Relaxed structures: I-42d SiO2(100) on P-4m2 InGaAs2(100) [zincblende (110)]

2 cells of SiO2(100) on 3 of InGaAs2(100), with [001] along [011]; the film is strained by +4.1% and −1.1% in the plane and +0.9% along its normal. The learned potential PET-MAD placed the film on the substrate, for up to three pairs of terminations. DFT then relaxed up to 6 Å on each side of the interface, with the rest of the substrate held and the rest of the film rigid, and the same atoms of each slab alone.

The interface (36 As, 18 Ga, 18 In, 64 O and 32 Si atoms), relaxed in r2SCAN+rVV10:
168
Lattice="4.1287 5.929 0 -8.2574 5.929 0 0 0 57.6" pbc="T T F"
As -0.004 1.472 6.88
As -4.133 7.401 6.88
As -0.004 7.401 6.88
Ga -2.068 2.571 7.648
Ga -6.197 8.5 7.648
Ga -2.068 8.5 7.648
In 0.001 0.029 9.114
In -4.128 5.958 9.114
In 0.001 5.958 9.114
As -2.065 4.346 9.309
As 2.063 4.346 9.309
As -2.065 10.274 9.309
As 0.002 1.565 11.285
As -4.127 7.494 11.285
As 0.002 7.494 11.285
Ga -2.063 2.944 11.351
Ga -6.191 8.873 11.351
Ga -2.063 8.873 11.351
In 0 0 13.386
As -2.064 4.327 13.386
As 2.064 4.327 13.386
In -4.129 5.929 13.386
In 0 5.929 13.386
As -2.064 10.256 13.386
As 0 1.602 15.45
Ga -2.064 2.965 15.45
Ga 2.064 2.965 15.45
As -4.129 7.531 15.45
As 0 7.531 15.45
Ga -2.064 8.893 15.45
In 0 0 17.515
As -2.064 4.327 17.515
As 2.064 4.327 17.515
In -4.129 5.929 17.515
In 0 5.929 17.515
As -2.064 10.256 17.515
As 0 1.602 19.579
Ga -2.064 2.965 19.579
Ga 2.064 2.965 19.579
As -4.129 7.531 19.579
As 0 7.531 19.579
Ga -2.064 8.893 19.579
In 0 0 21.644
As -2.064 4.327 21.644
As 2.064 4.327 21.644
In -4.129 5.929 21.644
In 0 5.929 21.644
As -2.064 10.256 21.644
As 0 1.602 23.708
Ga -2.064 2.965 23.708
Ga 2.064 2.965 23.708
As -4.129 7.531 23.708
As 0 7.531 23.708
Ga -2.064 8.893 23.708
As -2.088 4.341 25.72
As 2.115 4.356 25.805
In 0.02 5.89 25.767
In -8.205 5.982 25.808
In -4.185 5.955 25.78
As -2.082 10.235 25.754
Ga -2.055 2.836 27.654
As -0.034 7.499 27.82
Ga -2.09 8.866 27.8
As 0.095 1.646 27.905
As -4.202 7.551 27.868
Ga 2.066 3.139 27.975
As -1.978 4.388 29.489
In -4.365 5.56 29.562
In -7.786 5.815 29.819
As 2.104 4.887 29.988
As -2.062 9.722 30.045
In -0.228 6.397 30.188
O -6.192 6.876 30.827
O -2.107 3.194 30.903
O -3.716 6.629 31.613
O 0.301 3.467 31.98
Si 1.854 3.897 32.092
Si -2.103 6.568 32.118
Si -5.27 7.065 32.108
Si -1.286 3.597 32.247
O -5.386 8.632 32.559
O -1.788 5.075 32.746
O 1.923 5.007 33.282
O -2.167 7.656 33.319
O -1.509 2.524 33.412
O -5.609 6.085 33.353
O -3.953 11.462 34.128
O 0.185 8.359 34.154
Si -6.517 5.441 34.52
Si -1.373 8.344 34.54
Si 2.767 5.393 34.609
Si -2.439 2.278 34.692
O -1.944 9.834 34.789
O 2.105 6.74 35.233
O -2.228 3.378 35.848
O 2.684 4.292 35.792
O -6.352 6.318 35.861
O -1.475 7.411 35.852
O 0.233 3.885 36.585
O -3.895 6.833 36.587
Si -1.308 3.892 37.064
Si 1.777 3.861 37.063
Si -2.352 6.825 37.063
Si -5.436 6.856 37.064
O -1.834 5.357 37.51
O -5.962 8.322 37.51
O -1.417 2.879 38.313
O 1.889 4.874 38.312
O -5.546 5.843 38.313
O -2.24 7.839 38.312
O 0.234 8.327 39.037
O -3.894 11.291 39.037
Si -2.352 2.378 39.528
Si -6.48 5.343 39.528
Si 2.821 5.374 39.529
Si -1.308 8.338 39.529
O 2.295 6.839 39.975
O -1.834 9.804 39.975
O -2.24 3.392 40.777
O 2.711 4.361 40.778
O -6.369 6.357 40.777
O -1.417 7.325 40.778
O 0.234 3.88 41.502
O -3.894 6.845 41.502
Si -1.308 3.892 41.994
Si 1.777 3.861 41.993
Si -2.352 6.825 41.993
Si -5.436 6.856 41.994
O -1.834 5.357 42.439
O -5.962 8.322 42.439
O -1.417 2.879 43.243
O 1.889 4.874 43.242
O -5.546 5.843 43.243
O -2.24 7.839 43.242
O 0.234 8.327 43.967
O -3.894 11.291 43.967
Si -2.352 2.378 44.458
Si -6.48 5.343 44.458
Si 2.821 5.374 44.458
Si -1.308 8.338 44.458
O 2.295 6.839 44.904
O -1.834 9.804 44.904
O -2.238 3.364 45.737
O 2.708 4.366 45.713
O -6.367 6.328 45.737
O -1.42 7.33 45.713
O 0.232 3.922 46.48
O -3.897 6.886 46.48
Si -1.313 3.939 46.919
Si -5.442 6.904 46.919
Si 1.783 3.908 46.954
Si -2.345 6.873 46.954
O -1.865 5.378 47.372
O -5.994 8.343 47.372
O -1.413 2.893 48.195
O 1.935 4.948 48.166
O -5.541 5.857 48.195
O -2.193 7.912 48.166
Si -2.417 2.009 49.031
Si -6.546 4.973 49.031
O 0.224 8.392 48.975
O -3.904 11.356 48.975
Si 2.759 5.155 49.586
Si -1.37 8.12 49.586
O 2.315 6.778 49.877
O -1.814 9.742 49.877
O 2.688 4.148 50.713
O -1.441 7.113 50.713

The strained slab of I-42d SiO2(100) alone (64 O and 32 Si atoms), relaxed in r2SCAN+rVV10:
96
Lattice="4.1287 5.929 0 -8.2574 5.929 0 0 0 33.6" pbc="T T F"
O -2.499 3.252 7.02
O -6.636 6.224 7.021
O 0.19 3.805 7.629
O -3.939 6.768 7.625
Si -1.468 3.751 8.008
Si -5.598 6.717 8.005
Si -2.628 6.62 8.45
Si 1.5 3.652 8.453
O -1.674 5.396 8.489
O -5.804 8.356 8.501
O 1.927 4.853 9.38
O -2.201 7.823 9.377
O -1.312 3.015 9.496
O -5.443 5.981 9.492
O 0.287 8.286 10.142
O -3.841 11.246 10.145
Si -2.288 2.401 10.605
Si -6.416 5.366 10.605
Si 2.883 5.374 10.614
Si -1.246 8.338 10.614
O 2.366 6.845 11.006
O -1.766 9.809 11.005
O -2.243 3.354 11.914
O 2.69 4.365 11.858
O -6.37 6.321 11.912
O -1.436 7.329 11.86
O 0.243 3.88 12.614
O -3.886 6.845 12.613
Si -1.299 3.892 13.1
Si 1.785 3.861 13.099
Si -2.343 6.825 13.099
Si -5.428 6.856 13.1
O -1.825 5.357 13.546
O -5.954 8.322 13.546
O -1.409 2.879 14.349
O 1.897 4.874 14.348
O -5.538 5.843 14.349
O -2.231 7.839 14.348
O 0.243 8.327 15.073
O -3.886 11.292 15.073
Si -2.343 2.378 15.564
Si -6.472 5.343 15.564
Si 2.83 5.374 15.564
Si -1.299 8.339 15.564
O 2.303 6.84 16.01
O -1.825 9.804 16.01
O -2.231 3.392 16.812
O 2.72 4.361 16.814
O -6.36 6.357 16.812
O -1.409 7.325 16.814
O 0.243 3.88 17.538
O -3.886 6.845 17.538
Si -1.299 3.892 18.029
Si 1.785 3.861 18.029
Si -2.343 6.825 18.029
Si -5.428 6.856 18.029
O -1.825 5.357 18.475
O -5.954 8.322 18.475
O -1.409 2.879 19.279
O 1.897 4.874 19.277
O -5.538 5.843 19.279
O -2.231 7.839 19.277
O 0.243 8.327 20.003
O -3.886 11.292 20.003
Si -2.343 2.378 20.494
Si -6.472 5.343 20.494
Si 2.83 5.374 20.494
Si -1.299 8.339 20.494
O 2.303 6.84 20.94
O -1.825 9.804 20.94
O 2.717 4.366 21.749
O -1.412 7.33 21.749
O -2.23 3.364 21.773
O -6.358 6.328 21.773
O 0.24 3.922 22.515
O -3.888 6.887 22.515
Si -1.304 3.939 22.955
Si 1.792 3.908 22.99
Si -5.433 6.904 22.955
Si -2.337 6.873 22.99
O -1.856 5.378 23.408
O -5.985 8.343 23.408
O -1.404 2.893 24.231
O 1.944 4.948 24.201
O -5.533 5.857 24.231
O -2.185 7.912 24.201
O 0.233 8.392 25.011
O -3.896 11.356 25.011
Si -2.409 2.009 25.067
Si -6.537 4.973 25.067
Si 2.767 5.155 25.622
Si -1.361 8.12 25.622
O 2.323 6.778 25.913
O -1.806 9.742 25.913
O 2.696 4.148 26.748
O -1.433 7.113 26.748

The interface (36 As, 18 Ga, 18 In, 64 O and 32 Si atoms), relaxed in r2SCAN+rVV10:
168
Lattice="4.1287 5.929 0 -8.2574 5.929 0 0 0 57.6" pbc="T T F"
As -2.07 4.101 6.996
As 2.058 4.101 6.996
As -2.07 10.031 6.996
In -4.135 5.509 7.634
In -0.006 5.509 7.634
In -4.135 11.438 7.634
As 0 1.605 9.243
Ga -2.063 2.978 9.196
Ga 2.066 2.978 9.196
As -4.128 7.534 9.243
As 0 7.534 9.243
Ga -2.063 8.907 9.196
As -2.064 4.307 11.312
As 2.065 4.307 11.312
In -4.128 5.923 11.335
In 0.001 5.923 11.335
As -2.064 10.236 11.312
In -4.128 11.852 11.335
As 0 1.602 13.384
Ga -2.064 2.965 13.384
Ga 2.064 2.965 13.384
As -4.129 7.531 13.384
As 0 7.531 13.384
Ga -2.064 8.893 13.384
In 0 0 15.448
As -2.064 4.327 15.448
As 2.064 4.327 15.448
In -4.129 5.929 15.448
In 0 5.929 15.448
As -2.064 10.256 15.448
As 0 1.602 17.513
Ga -2.064 2.965 17.513
Ga 2.064 2.965 17.513
As -4.129 7.531 17.513
As 0 7.531 17.513
Ga -2.064 8.893 17.513
In 0 0 19.577
As -2.064 4.327 19.577
As 2.064 4.327 19.577
In -4.129 5.929 19.577
In 0 5.929 19.577
As -2.064 10.256 19.577
As 0 1.602 21.641
Ga -2.064 2.965 21.641
Ga 2.064 2.965 21.641
As -4.129 7.531 21.641
As 0 7.531 21.641
Ga -2.064 8.893 21.641
In 0 0 23.706
As -2.064 4.327 23.706
As 2.064 4.327 23.706
In -4.129 5.929 23.706
In 0 5.929 23.706
As -2.064 10.256 23.706
Ga -6.199 8.815 25.735
As -0.045 1.58 25.763
Ga -2.116 2.995 25.775
As -4.083 7.532 25.832
As -0.007 7.505 25.771
Ga -2.011 8.911 25.753
In -4.125 11.557 27.606
As 1.936 4.276 27.761
As -6 4.373 27.791
As -2.161 4.368 27.839
In -0.054 5.942 27.863
In -4.111 6.202 28.133
As 0.012 1.45 29.495
Ga -2.184 2.603 29.56
Ga -1.447 8.912 29.802
Ga 1.688 3.312 30.027
As -4.013 8.163 30.063
As 0.089 7.071 30.19
O -4.416 4.145 30.769
O -0.115 0.292 30.914
O -1.771 3.773 31.371
Si -0.108 3.719 31.899
Si -3.331 4.225 31.943
O -5.938 6.605 31.866
Si -4.381 7.016 32.042
Si -7.512 6.696 32.205
O -3.362 5.787 32.424
O 0.203 2.262 32.608
O -0.146 4.813 33.1
O -3.601 3.233 33.194
O -4.357 8.057 33.286
O -7.683 5.665 33.409
O 2.216 5.401 34.028
O -1.927 8.571 34.013
Si 0.641 5.445 34.369
Si -0.352 8.494 34.377
Si 3.708 5.336 34.62
O 0.121 6.959 34.608
Si -3.446 8.463 34.553
O -4.076 9.823 35.177
O -4.321 3.434 35.725
O 0.478 4.531 35.693
O -3.526 7.359 35.726
O -0.284 0.519 35.774
O -1.899 3.966 36.486
O -6.027 6.944 36.458
Si 0.69 1.024 36.952
Si -3.439 3.988 36.952
Si -0.355 3.957 36.952
Si -4.483 6.922 36.952
O 0.164 2.489 37.398
O -3.965 5.454 37.398
O -3.549 2.975 38.202
O -0.243 4.971 38.2
O -7.678 5.94 38.202
O -4.371 7.935 38.2
O 2.231 5.459 38.925
O -1.897 8.423 38.925
Si 3.774 5.439 39.416
Si 0.69 5.47 39.417
Si -3.439 8.435 39.417
Si -0.355 8.404 39.416
O 0.164 6.936 39.863
O -3.965 9.9 39.863
O -0.243 0.524 40.665
O -4.371 3.489 40.665
O 0.58 4.457 40.666
O -3.549 7.422 40.666
O -1.897 3.977 41.39
O -6.026 6.941 41.39
Si 0.69 1.024 41.882
Si -3.439 3.988 41.882
Si -0.355 3.957 41.881
Si -4.483 6.922 41.881
O 0.164 2.489 42.328
O -3.965 5.454 42.328
O -3.549 2.975 43.131
O -0.243 4.971 43.13
O -7.678 5.94 43.131
O -4.371 7.935 43.13
O 2.231 5.459 43.855
O -1.897 8.423 43.855
Si 3.774 5.439 44.346
Si 0.69 5.47 44.346
Si -3.439 8.435 44.346
Si -0.355 8.404 44.346
O 0.164 6.936 44.792
O -3.965 9.9 44.792
O -0.241 0.496 45.626
O -4.37 3.46 45.626
O 0.577 4.462 45.601
O -3.552 7.426 45.601
O -1.9 4.018 46.368
O -6.028 6.983 46.368
Si 0.684 1.071 46.807
Si -3.444 4.036 46.807
Si -0.348 4.005 46.843
Si -4.477 6.969 46.843
O 0.132 2.51 47.26
O -3.996 5.474 47.26
O -3.544 2.989 48.083
O -0.196 5.044 48.054
O -7.673 5.954 48.083
O -4.325 8.009 48.054
O 2.221 5.524 48.863
Si -0.42 8.034 48.919
O -1.907 8.488 48.863
Si -4.549 10.999 48.919
Si 0.627 5.252 49.474
Si -3.501 8.216 49.474
O 0.183 6.874 49.765
O -3.946 9.838 49.765
O 0.556 4.245 50.601
O -3.572 7.209 50.601
